Relaxed crystal structures

TiTaVC3 (P3m1), relaxed in r2SCAN:
{"group": "P3m1", "cell": {"a": 3.066, "c": 7.427}, "sites": [["Ti", "1a", 0, 0, 0], ["C", "1b", "1/3", "2/3", 0.1621], ["V", "1c", "2/3", "1/3", 0.3204], ["C", "1a", 0, 0, 0.4773], ["Ta", "1b", "1/3", "2/3", 0.6495], ["C", "1c", "2/3", "1/3", 0.8254]]}

Ti2VTc (Fm-3m), relaxed in r2SCAN:
{"group": "Fm-3m", "cell": {"a": 6.26}, "sites": [["Ti", "8c", 0.25, 0.25, 0.25], ["V", "4b", 0.5, 0.5, 0.5], ["Tc", "4a", 0, 0, 0]]}

Ti2VWC4 (I-4m2), relaxed in r2SCAN:
{"group": "I-4m2", "cell": {"a": 4.287, "c": 8.571}, "sites": [["Ti", "2a", 0, 0, 0], ["W", "2b", 0, 0, 0.5], ["Ti", "2c", 0, 0.5, 0.25], ["V", "2d", 0, 0.5, 0.75], ["C", "4e", 0, 0, 0.2484], ["C", "4f", 0, 0.5, 0.9995]]}

Ti2VMoC4 (R-3m), relaxed in r2SCAN:
{"group": "R-3m", "cell": {"a": 3.019, "c": 29.873}, "sites": [["V", "3a", 0, 0, 0], ["Mo", "3b", 0, 0, 0.5], ["Ti", "6c", 0, 0, 0.252], ["C", "6c", 0, 0, 0.1238], ["C", "6c", 0, 0, 0.3728]]}

TiVTc4 (P4/mmm), relaxed in PBEsol:
{"group": "P4/mmm", "cell": {"a": 3.024, "c": 9.157}, "sites": [["Ti", "1a", 0, 0, 0], ["V", "1d", 0.5, 0.5, 0.5], ["Tc", "2h", 0.5, 0.5, 0.1687], ["Tc", "2g", 0, 0, 0.3407]]}

Ti2V3C5 (R-3m), relaxed in r2SCAN:
{"group": "R-3m", "cell": {"a": 2.977, "c": 36.546}, "sites": [["V", "3a", 0, 0, 0], ["V", "6c", 0, 0, 0.1985], ["Ti", "6c", 0, 0, 0.4003], ["C", "6c", 0, 0, 0.102], ["C", "6c", 0, 0, 0.3009], ["C", "3b", 0, 0, 0.5]]}

TiVC2 (P4/mmm), relaxed in r2SCAN:
{"group": "P4/mmm", "cell": {"a": 2.997, "c": 4.222}, "sites": [["Ti", "1a", 0, 0, 0], ["V", "1d", 0.5, 0.5, 0.5], ["C", "1c", 0.5, 0.5, 0], ["C", "1b", 0, 0, 0.5]]}

TiVC2 (I41/amd), relaxed in PBEsol:
{"group": "I4_1/amd", "origin": 1, "cell": {"a": 4.199, "c": 8.407}, "sites": [["Ti", "4a", 0, 0, 0], ["V", "4b", 0, 0, 0.5], ["C", "8e", 0, 0, 0.2518]]}

TiVC2 (Pmmn), relaxed in PBEsol:
{"group": "Pmmn", "origin": 1, "cell": {"a": 2.962, "b": 4.206, "c": 5.952}, "sites": [["V", "2a", 0, 0, 0.1235], ["Ti", "2a", 0, 0, 0.6275], ["C", "2b", 0, 0.5, 0.1189], ["C", "2b", 0, 0.5, 0.6314]]}

TiVC2 (Pmmn), relaxed in r2SCAN:
{"group": "Pmmn", "origin": 1, "cell": {"a": 2.984, "b": 4.238, "c": 5.994}, "sites": [["V", "2a", 0, 0, 0.1231], ["Ti", "2a", 0, 0, 0.6277], ["C", "2b", 0, 0.5, 0.1189], ["C", "2b", 0, 0.5, 0.6313]]}
